Relaxed structures from a DFT study of an ordered alloy with As on 1 of 8 N sites in AlN (P63mc); wurtzite structure, neutral Al8N7As cell of symmetry P3m1, in tension along [0001]

They can include metastable forms, forms that only their symmetry keeps from distorting, and reference structures, such as a clean host or a free molecule. Many lattices were held, and may come from another functional.

The crystal with its guest (Al8N7As), relaxed in r2SCAN with its tensile strain held at 1% and its other strains free:
{"group": "P3m1", "cell": {"a": 6.431, "c": 5.196}, "sites": [["Al", "1a", 0, 0, 0.0966], ["Al", "1b", "1/3", "2/3", 0.4921], ["Al", "3d", 0.3744, 0.1872, 0.4844], ["Al", "3d", 0.5002, 0.0004, 0.9904], ["As", "1a", 0, 0, 0.6416], ["N", "1b", "1/3", "2/3", 0.1117], ["N", "3d", 0.0004, 0.5002, 0.6166], ["N", "3d", 0.3497, 0.1749, 0.1226]]}

The crystal with its guest (Al8N7As), relaxed in r2SCAN with its tensile strain held at 2.5% and its other strains free:
{"group": "P3m1", "cell": {"a": 6.414, "c": 5.273}, "sites": [["Al", "1a", 0, 0, 0.9072], ["Al", "1b", "1/3", "2/3", 0.5083], ["Al", "3d", 0.3737, 0.1869, 0.5168], ["Al", "3d", 0.5002, 0.0005, 0.0106], ["As", "1a", 0, 0, 0.3563], ["N", "1b", "1/3", "2/3", 0.8876], ["N", "3d", 0.0001, 0.5, 0.3825], ["N", "3d", 0.3494, 0.1747, 0.8756]]}

The crystal with its guest (Al8N7As), relaxed in r2SCAN with its tensile strain held at 5% and its other strains free:
{"group": "P3m1", "cell": {"a": 6.39, "c": 5.402}, "sites": [["Al", "1a", 0, 0, 0.0869], ["Al", "1b", "1/3", "2/3", 0.4918], ["Al", "3d", 0.3726, 0.1863, 0.4816], ["Al", "3d", 0.5002, 0.0005, 0.9886], ["As", "1a", 0, 0, 0.6474], ["N", "1b", "1/3", "2/3", 0.1125], ["N", "3d", 0.3487, 0.1744, 0.1269], ["N", "3d", 0.5002, 0.0004, 0.6181]]}

The crystal with its guest (Al8N7As), relaxed in r2SCAN with its tensile strain held at 7.5% and its other strains free:
{"group": "P3m1", "cell": {"a": 6.369, "c": 5.53}, "sites": [["Al", "1b", "1/3", "2/3", 0.0815], ["Al", "1c", "2/3", "1/3", 0.4942], ["Al", "3d", 0.1477, 0.2953, 0.4803], ["Al", "3d", 0.3329, 0.1665, 0.9888], ["As", "1b", "1/3", "2/3", 0.6506], ["N", "1c", "2/3", "1/3", 0.1108], ["N", "3d", 0.1593, 0.3187, 0.129], ["N", "3d", 0.3326, 0.1663, 0.6175]]}

The crystal with its guest (Al8N7As), relaxed in r2SCAN with its tensile strain held at 10% and its other strains free:
{"group": "P3m1", "cell": {"a": 6.353, "c": 5.659}, "sites": [["Al", "1a", 0, 0, 0.5004], ["Al", "1c", "2/3", "1/3", 0.923], ["Al", "3d", 0.0367, 0.5184, 0.5207], ["Al", "3d", 0.1668, 0.3337, 0.0096], ["As", "1c", "2/3", "1/3", 0.3462], ["N", "1a", 0, 0, 0.8936], ["N", "3d", 0.0138, 0.5069, 0.8694], ["N", "3d", 0.1673, 0.3346, 0.3845]]}

The crystal with its guest (Al8N7As), relaxed in r2SCAN with its tensile strain held at 8.75% and its other strains free:
{"group": "P3m1", "cell": {"a": 6.36, "c": 5.595}, "sites": [["Al", "1a", 0, 0, 0.079], ["Al", "1b", "1/3", "2/3", 0.4969], ["Al", "3d", 0.3707, 0.1853, 0.4797], ["Al", "3d", 0.5002, 0.0004, 0.9896], ["As", "1a", 0, 0, 0.6522], ["N", "1b", "1/3", "2/3", 0.1086], ["N", "3d", 0.3476, 0.1738, 0.1299], ["N", "3d", 0.5005, 0.0011, 0.6167]]}

The crystal with its guest (Al8N7As), relaxed in r2SCAN with its tensile strain held at 11.87% and its other strains free:
{"group": "P3m1", "cell": {"a": 6.344, "c": 5.755}, "sites": [["Al", "1a", 0, 0, 0.0737], ["Al", "1b", "1/3", "2/3", 0.5089], ["Al", "3d", 0.3688, 0.1844, 0.4783], ["Al", "3d", 0.5002, 0.0005, 0.9938], ["As", "1a", 0, 0, 0.6558], ["N", "1b", "1/3", "2/3", 0.0981], ["N", "3d", 0.3463, 0.1732, 0.1315], ["N", "3d", 0.5011, 0.0022, 0.6123]]}

The crystal with its guest (Al8N7As), relaxed in r2SCAN with its tensile strain held at 12.18% and its other strains free:
{"group": "P3m1", "cell": {"a": 6.343, "c": 5.771}, "sites": [["Al", "1a", 0, 0, 0.0729], ["Al", "1b", "1/3", "2/3", 0.5137], ["Al", "3d", 0.3684, 0.1842, 0.4778], ["Al", "3d", 0.5002, 0.0005, 0.9947], ["As", "1a", 0, 0, 0.6562], ["N", "1b", "1/3", "2/3", 0.094], ["N", "3d", 0.3461, 0.1731, 0.1317], ["N", "3d", 0.5013, 0.0026, 0.6116]]}

The crystal with its guest (Al8N7As), relaxed in r2SCAN with its tensile strain held at 11.25% and its other strains free:
{"group": "P3m1", "cell": {"a": 6.346, "c": 5.723}, "sites": [["Al", "1a", 0, 0, 0.075], ["Al", "1b", "1/3", "2/3", 0.5103], ["Al", "3d", 0.3691, 0.1846, 0.4783], ["Al", "3d", 0.5002, 0.0005, 0.9918], ["As", "1a", 0, 0, 0.6553], ["N", "1b", "1/3", "2/3", 0.0973], ["N", "3d", 0.3466, 0.1733, 0.1312], ["N", "3d", 0.5012, 0.0024, 0.6141]]}

The crystal with its guest (Al8N7As), relaxed in PBEsol with its tensile strain held at 1% and its other strains free:
{"group": "P3m1", "cell": {"a": 6.441, "c": 5.206}, "sites": [["Al", "1b", "1/3", "2/3", 0.9002], ["Al", "1c", "2/3", "1/3", 0.5085], ["Al", "3d", 0.146, 0.2919, 0.5159], ["Al", "3d", 0.3332, 0.1666, 0.0101], ["As", "1b", "1/3", "2/3", 0.356], ["N", "1c", "2/3", "1/3", 0.8885], ["N", "3d", 0.1584, 0.3168, 0.8782], ["N", "3d", 0.3346, 0.1673, 0.3834]]}

The crystal with its guest (Al8N7As), relaxed in PBEsol with its tensile strain held at 2.5% and its other strains free:
{"group": "P3m1", "cell": {"a": 6.423, "c": 5.284}, "sites": [["Al", "1a", 0, 0, 0.509], ["Al", "1c", "2/3", "1/3", 0.9039], ["Al", "3d", 0.0408, 0.5204, 0.5171], ["Al", "3d", 0.1667, 0.3335, 0.0113], ["As", "1c", "2/3", "1/3", 0.354], ["N", "1a", 0, 0, 0.8876], ["N", "3d", 0.0163, 0.5081, 0.8763], ["N", "3d", 0.1662, 0.3324, 0.3824]]}

The crystal with its guest (Al8N7As), relaxed in PBEsol with its tensile strain held at 5% and its other strains free:
{"group": "P3m1", "cell": {"a": 6.396, "c": 5.413}, "sites": [["Al", "1b", "1/3", "2/3", 0.0901], ["Al", "1c", "2/3", "1/3", 0.4911], ["Al", "3d", 0.1469, 0.2938, 0.4811], ["Al", "3d", 0.3332, 0.1666, 0.9875], ["As", "1b", "1/3", "2/3", 0.6494], ["N", "1c", "2/3", "1/3", 0.1129], ["N", "3d", 0.1588, 0.3175, 0.1265], ["N", "3d", 0.3337, 0.1669, 0.6185]]}

The crystal with its guest (Al8N7As), relaxed in PBEsol with its tensile strain held at 7.5% and its other strains free:
{"group": "P3m1", "cell": {"a": 6.373, "c": 5.542}, "sites": [["Al", "1a", 0, 0, 0.085], ["Al", "1b", "1/3", "2/3", 0.4927], ["Al", "3d", 0.3716, 0.1858, 0.4795], ["Al", "3d", 0.5, 0, 0.9873], ["As", "1a", 0, 0, 0.6529], ["N", "1b", "1/3", "2/3", 0.1118], ["N", "3d", 0.3485, 0.1742, 0.1287], ["N", "3d", 0.5001, 0.0001, 0.6183]]}

The crystal with its guest (Al8N7As), relaxed in PBEsol with its tensile strain held at 10% and its other strains free:
{"group": "P3m1", "cell": {"a": 6.356, "c": 5.67}, "sites": [["Al", "1a", 0, 0, 0.0811], ["Al", "1b", "1/3", "2/3", 0.4968], ["Al", "3d", 0.3703, 0.1851, 0.4785], ["Al", "3d", 0.5001, 0.0001, 0.9885], ["As", "1a", 0, 0, 0.6565], ["N", "1b", "1/3", "2/3", 0.1079], ["N", "3d", 0.3478, 0.1739, 0.1304], ["N", "3d", 0.5003, 0.0006, 0.6166]]}

The crystal with its guest (Al8N7As), relaxed in PBEsol with its tensile strain held at 12.5% and its other strains free:
{"group": "P3m1", "cell": {"a": 6.344, "c": 5.799}, "sites": [["Al", "1a", 0, 0, 0.5103], ["Al", "1c", "2/3", "1/3", 0.0763], ["Al", "3d", 0.0352, 0.5176, 0.4771], ["Al", "3d", 0.1668, 0.3337, 0.9924], ["As", "1c", "2/3", "1/3", 0.6595], ["N", "1a", 0, 0, 0.0968], ["N", "3d", 0.0136, 0.5068, 0.1319], ["N", "3d", 0.1677, 0.3355, 0.6123]]}

The crystal with its guest (Al8N7As), relaxed in PBEsol with its tensile strain held at 8.75% and its other strains free:
{"group": "P3m1", "cell": {"a": 6.365, "c": 5.606}, "sites": [["Al", "1a", 0, 0, 0.495], ["Al", "1c", "2/3", "1/3", 0.0828], ["Al", "3d", 0.0376, 0.5188, 0.479], ["Al", "3d", 0.1667, 0.3334, 0.9879], ["As", "1c", "2/3", "1/3", 0.6548], ["N", "1a", 0, 0, 0.1097], ["N", "3d", 0.0149, 0.5074, 0.1296], ["N", "3d", 0.1669, 0.3337, 0.6174]]}

The crystal with its guest (Al8N7As), relaxed in PBEsol with its tensile strain held at 11.25% and its other strains free:
{"group": "P3m1", "cell": {"a": 6.35, "c": 5.735}, "sites": [["Al", "1b", "1/3", "2/3", 0.0791], ["Al", "1c", "2/3", "1/3", 0.501], ["Al", "3d", 0.1485, 0.297, 0.4778], ["Al", "3d", 0.333, 0.1665, 0.9901], ["As", "1b", "1/3", "2/3", 0.6589], ["N", "1c", "2/3", "1/3", 0.103], ["N", "3d", 0.1597, 0.3194, 0.1312], ["N", "3d", 0.3323, 0.1661, 0.6148]]}

The crystal with its guest (Al8N7As), relaxed in PBEsol with its tensile strain held at 12.18% and its other strains free:
{"group": "P3m1", "cell": {"a": 6.346, "c": 5.783}, "sites": [["Al", "1a", 0, 0, 0.0773], ["Al", "1b", "1/3", "2/3", 0.5135], ["Al", "3d", 0.3687, 0.1844, 0.4769], ["Al", "3d", 0.5002, 0.0004, 0.9906], ["As", "1a", 0, 0, 0.6592], ["N", "1b", "1/3", "2/3", 0.0939], ["N", "3d", 0.3471, 0.1735, 0.1316], ["N", "3d", 0.5013, 0.0026, 0.6142]]}

The crystal with its guest (Al8N7As), relaxed in PBEsol with its tensile strain held at 11.87% and its other strains free:
{"group": "P3m1", "cell": {"a": 6.347, "c": 5.767}, "sites": [["Al", "1a", 0, 0, 0.5094], ["Al", "1c", "2/3", "1/3", 0.0774], ["Al", "3d", 0.0357, 0.5179, 0.4773], ["Al", "3d", 0.1668, 0.3336, 0.9903], ["As", "1c", "2/3", "1/3", 0.6587], ["N", "1a", 0, 0, 0.0974], ["N", "3d", 0.0139, 0.507, 0.1314], ["N", "3d", 0.1677, 0.3354, 0.6147]]}

The crystal with its guest (Al8N7As), relaxed in RPBE with its tensile strain held at 1% and its other strains free:
{"group": "P3m1", "cell": {"a": 6.516, "c": 5.271}, "sites": [["Al", "1a", 0, 0, 0.4916], ["Al", "1c", "2/3", "1/3", 0.0971], ["Al", "3d", 0.0413, 0.5207, 0.4842], ["Al", "3d", 0.1669, 0.3338, 0.9902], ["As", "1c", "2/3", "1/3", 0.6423], ["N", "1a", 0, 0, 0.1117], ["N", "3d", 0.0164, 0.5082, 0.1225], ["N", "3d", 0.1663, 0.3327, 0.6169]]}

The crystal with its guest (Al8N7As), relaxed in RPBE with its tensile strain held at 2.5% and its other strains free:
{"group": "P3m1", "cell": {"a": 6.499, "c": 5.349}, "sites": [["Al", "1a", 0, 0, 0.0935], ["Al", "1b", "1/3", "2/3", 0.4912], ["Al", "3d", 0.3741, 0.187, 0.4831], ["Al", "3d", 0.5002, 0.0005, 0.9893], ["As", "1a", 0, 0, 0.6442], ["N", "1b", "1/3", "2/3", 0.1123], ["N", "3d", 0.0004, 0.5002, 0.6177], ["N", "3d", 0.3494, 0.1747, 0.1242]]}

The crystal with its guest (Al8N7As), relaxed in RPBE with its tensile strain held at 5% and its other strains free:
{"group": "P3m1", "cell": {"a": 6.476, "c": 5.48}, "sites": [["Al", "1a", 0, 0, 0.4917], ["Al", "1c", "2/3", "1/3", 0.0877], ["Al", "3d", 0.0396, 0.5198, 0.4815], ["Al", "3d", 0.1669, 0.3338, 0.9886], ["As", "1c", "2/3", "1/3", 0.6477], ["N", "1a", 0, 0, 0.112], ["N", "3d", 0.0154, 0.5077, 0.1266], ["N", "3d", 0.1667, 0.3333, 0.6182]]}

The crystal with its guest (Al8N7As), relaxed in RPBE with its tensile strain held at 7.5% and its other strains free:
{"group": "P3m1", "cell": {"a": 6.455, "c": 5.61}, "sites": [["Al", "1a", 0, 0, 0.0827], ["Al", "1b", "1/3", "2/3", 0.4947], ["Al", "3d", 0.3717, 0.1858, 0.4802], ["Al", "3d", 0.5001, 0.0003, 0.9891], ["As", "1a", 0, 0, 0.6512], ["N", "1b", "1/3", "2/3", 0.1099], ["N", "3d", 0.348, 0.174, 0.1286], ["N", "3d", 0.5002, 0.0005, 0.6173]]}

The crystal with its guest (Al8N7As), relaxed in RPBE with its tensile strain held at 10% and its other strains free:
{"group": "P3m1", "cell": {"a": 6.439, "c": 5.741}, "sites": [["Al", "1a", 0, 0, 0.0784], ["Al", "1b", "1/3", "2/3", 0.5016], ["Al", "3d", 0.3703, 0.1851, 0.4791], ["Al", "3d", 0.5001, 0.0002, 0.9913], ["As", "1a", 0, 0, 0.6541], ["N", "1b", "1/3", "2/3", 0.1045], ["N", "3d", 0.3471, 0.1735, 0.13], ["N", "3d", 0.5006, 0.0011, 0.6148]]}

The crystal with its guest (Al8N7As), relaxed in RPBE with its tensile strain held at 8.75% and its other strains free:
{"group": "P3m1", "cell": {"a": 6.446, "c": 5.675}, "sites": [["Al", "1a", 0, 0, 0.5017], ["Al", "1c", "2/3", "1/3", 0.9198], ["Al", "3d", 0.0376, 0.5188, 0.5204], ["Al", "3d", 0.1668, 0.3336, 0.0098], ["As", "1c", "2/3", "1/3", 0.3476], ["N", "1a", 0, 0, 0.8929], ["N", "3d", 0.0142, 0.5071, 0.8706], ["N", "3d", 0.1671, 0.3342, 0.3838]]}

The crystal with its guest (Al8N7As), relaxed in RPBE with its tensile strain held at 10.94% and its other strains free:
{"group": "P3m1", "cell": {"a": 6.434, "c": 5.79}, "sites": [["Al", "1b", "1/3", "2/3", 0.0764], ["Al", "1c", "2/3", "1/3", 0.5156], ["Al", "3d", 0.1485, 0.2971, 0.4781], ["Al", "3d", 0.333, 0.1665, 0.9921], ["As", "1b", "1/3", "2/3", 0.6548], ["N", "1c", "2/3", "1/3", 0.0929], ["N", "3d", 0.1599, 0.3199, 0.1305], ["N", "3d", 0.3308, 0.1654, 0.6141]]}

The crystal with its guest (Al8N7As), relaxed in RPBE with its tensile strain held at 10.63% and its other strains free:
{"group": "P3m1", "cell": {"a": 6.435, "c": 5.773}, "sites": [["Al", "1a", 0, 0, 0.923], ["Al", "1b", "1/3", "2/3", 0.4896], ["Al", "3d", 0.3698, 0.1849, 0.5216], ["Al", "3d", 0.5001, 0.0002, 0.0082], ["As", "1a", 0, 0, 0.3455], ["N", "1b", "1/3", "2/3", 0.9027], ["N", "3d", 0.3469, 0.1734, 0.8696], ["N", "3d", 0.501, 0.002, 0.3856]]}
